Relaxed structures: I-43d Bi4Ge3O12(110) on R-3m NaYS2(10-11)

2 cells of Bi4Ge3O12(110) on 6 of NaYS2(10-11), with [1-11] along [2-31-1]; the film is strained by +4.9% and −2.8% in the plane and −0.1% along its normal. The learned potential PET-MAD placed the film on the substrate, for up to three pairs of terminations. DFT then relaxed up to 6 Å on each side of the interface, with the rest of the substrate held and the rest of the film rigid, and the same atoms of each slab alone.

The strained slab of I-43d Bi4Ge3O12(110) alone (40 Bi, 30 Ge and 120 O atoms), relaxed in r2SCAN+rVV10:
190
Lattice="-5.9381 -6.6544 0 11.8761 -13.3088 0 0 0 30.72" pbc="T T F"
O 3.784 -13.652 6.733
O 0.752 -3.627 6.736
O 5.313 -17.756 6.927
Bi 11.523 -13.143 6.935
Bi 2.55 -9.768 6.926
O 2.276 -7.735 6.914
Bi 1.993 -14.566 7.309
O 6.953 -13.26 7.332
O -1.987 -9.923 7.335
Bi -1.038 -4.552 7.327
O 4.968 -10.942 7.485
O -3.953 -7.543 7.457
O 2.845 -16.407 7.801
O -0.181 -6.398 7.821
O 8.573 -15.743 8.13
O 9.68 -13.263 8.076
O -0.358 -12.403 8.118
O 0.736 -9.916 8.066
Ge 4.515 -16.797 8.183
Ge 1.492 -6.782 8.184
Ge 8.116 -14.079 8.258
Bi 5.034 -13.219 8.318
Ge -0.828 -10.744 8.263
Bi 2.022 -3.23 8.313
O 5.534 -15.452 8.597
O 2.506 -5.43 8.587
O 5.874 -8.391 8.782
O -3.021 -5.053 8.832
O 6.288 -19.519 8.928
Ge 5.099 -9.954 8.891
O 3.311 -9.521 8.897
Ge -3.797 -6.614 8.906
O 2.625 -13.852 9.215
O -0.359 -3.851 9.222
O 4.354 -17.65 9.746
O 1.374 -7.657 9.738
Bi 7.674 -16.725 9.79
Bi 4.728 -6.765 9.776
O 7.594 -14.167 10.109
O -1.321 -10.836 10.109
Bi 10.473 -13.109 10.307
Bi 1.559 -9.773 10.3
O 5.748 -10.629 10.364
O -3.148 -7.331 10.358
Ge 2.29 -13.189 10.788
Ge -0.69 -3.201 10.801
O 0.567 -12.93 11.02
O 3.128 -11.672 10.981
O -2.408 -2.929 11.041
O 0.162 -1.691 10.991
Bi 8.488 -9.98 11.067
Bi -0.426 -6.648 11.071
O 8.593 -12.085 11.502
O 3.129 -9.02 11.541
O -0.309 -8.759 11.502
O 6.107 -19.005 11.55
Ge 7.381 -13.318 11.708
Ge -1.527 -9.989 11.708
O 2.876 -14.371 11.943
O -0.093 -4.39 11.943
O 5.743 -12.82 12.1
O -3.165 -9.493 12.1
O 7.114 -16.636 12.301
Bi 4.739 -10.849 12.27
Bi -4.168 -7.522 12.27
O 4.145 -6.655 12.301
O 4.244 -16.731 12.473
O 1.275 -6.75 12.473
Ge 5.734 -17.676 12.607
Ge 2.765 -7.694 12.607
O 7.179 -10.124 12.871
O -1.728 -6.796 12.871
O 8.059 -14.078 13.172
O -0.848 -10.751 13.172
Bi 8.837 -16.095 13.527
Bi 4.384 -14.427 13.537
Bi -0.07 -12.767 13.527
Bi 1.415 -4.446 13.537
O 3.607 -12.413 13.892
O 0.638 -2.431 13.892
O 5.699 -18.442 14.185
O 2.729 -8.46 14.185
Ge 7.216 -9.363 14.452
Ge -1.691 -6.036 14.452
O 5.728 -8.413 14.589
O -3.179 -5.086 14.589
O 2.663 -14.985 14.762
Bi 9.195 -12.513 14.791
Bi 0.288 -9.186 14.791
O -0.306 -5.004 14.762
O 10.203 -14.479 14.957
O 1.296 -11.152 14.957
O 7.33 -16.029 15.123
O 4.361 -6.048 15.123
Ge 2.936 -11.685 15.346
Ge -0.033 -1.703 15.346
O 7.462 -10.632 15.63
O -1.445 -7.305 15.63
O 4.159 -10.513 15.776
O -4.748 -7.186 15.776
Bi 6.962 -18.354 15.976
O 5.114 -14.474 16.026
Bi 3.993 -8.373 15.976
O 2.145 -4.493 16.026
O 7.683 -13.293 16.146
O -1.224 -9.966 16.146
Ge 6.832 -14.812 16.286
Ge 3.863 -4.83 16.286
O 10.309 -12.098 16.609
O 1.402 -8.77 16.609
O 2.809 -12.652 16.804
O -0.16 -2.67 16.804
Bi 3.269 -14.741 17.227
Bi 6.23 -11.412 17.226
Bi -2.677 -8.085 17.226
Bi 0.299 -4.76 17.227
O 5.777 -9.325 17.649
O -3.13 -5.998 17.649
O 7.341 -15.423 17.849
O 4.372 -5.442 17.849
Ge 9.798 -11.489 18.173
Ge 0.891 -8.162 18.173
O 4.708 -16.623 18.312
O 1.739 -6.642 18.312
O 8.079 -11.156 18.429
O -0.828 -7.828 18.429
Bi 9.934 -15.032 18.475
Bi 1.027 -11.704 18.475
O 1.183 -13.843 18.676
O -1.786 -3.861 18.676
O 4.502 -13.953 18.82
O 1.533 -3.971 18.82
Ge 5.902 -8.361 19.109
Ge -3.006 -5.034 19.109
O 7.238 -17.698 19.281
O 10.151 -12.764 19.306
O 1.244 -9.437 19.306
O 4.269 -7.716 19.281
Bi 6.205 -15.78 19.67
O 2.856 -11.725 19.749
O 5.732 -11.609 19.672
O -3.175 -8.282 19.672
Bi 3.236 -5.798 19.67
O -0.113 -1.744 19.749
Ge 4.345 -12.639 19.942
Ge 1.376 -2.657 19.942
O 8.829 -15.369 20.417
O -0.078 -12.042 20.417
Bi 6.032 -19.343 20.555
Bi 3.063 -9.362 20.555
O 6.211 -9.078 20.747
O -2.696 -5.751 20.747
Bi 7.528 -11.292 20.92
Bi -1.379 -7.964 20.92
O 5.166 -17.377 21.148
O 2.197 -7.395 21.148
O 4.42 -13.408 21.503
O 1.451 -3.426 21.503
O 7.391 -13.368 21.666
O -1.517 -10.041 21.666
Ge 8.836 -14.348 21.831
Ge -0.071 -11.021 21.831
O 10.359 -13.361 21.852
O 1.452 -10.034 21.852
O 2.917 -16.047 22.204
O -0.052 -6.066 22.204
Bi 2.135 -14.003 22.418
Bi -0.834 -4.021 22.418
O 6.163 -11.037 22.585
Ge 5.625 -9.383 22.571
O -2.744 -7.71 22.585
Ge -3.282 -6.056 22.571
Ge 4.477 -16.747 22.673
O 3.889 -9.391 22.746
Ge 1.508 -6.766 22.673
O -5.018 -6.064 22.746
O 5.602 -15.54 23.201
O 2.633 -5.558 23.201
Bi 5.402 -13.452 23.428
Bi 2.433 -3.471 23.428
O 9.183 -14.809 23.48
O 0.276 -11.482 23.48
O 6.443 -8.235 23.519
O -2.465 -4.908 23.519
O 10.12 -11.385 23.835
O 1.213 -8.058 23.835
Bi 10.859 -13.34 23.921
Bi 1.952 -10.013 23.921
O 3.355 -13.445 23.994
O 0.386 -3.463 23.994
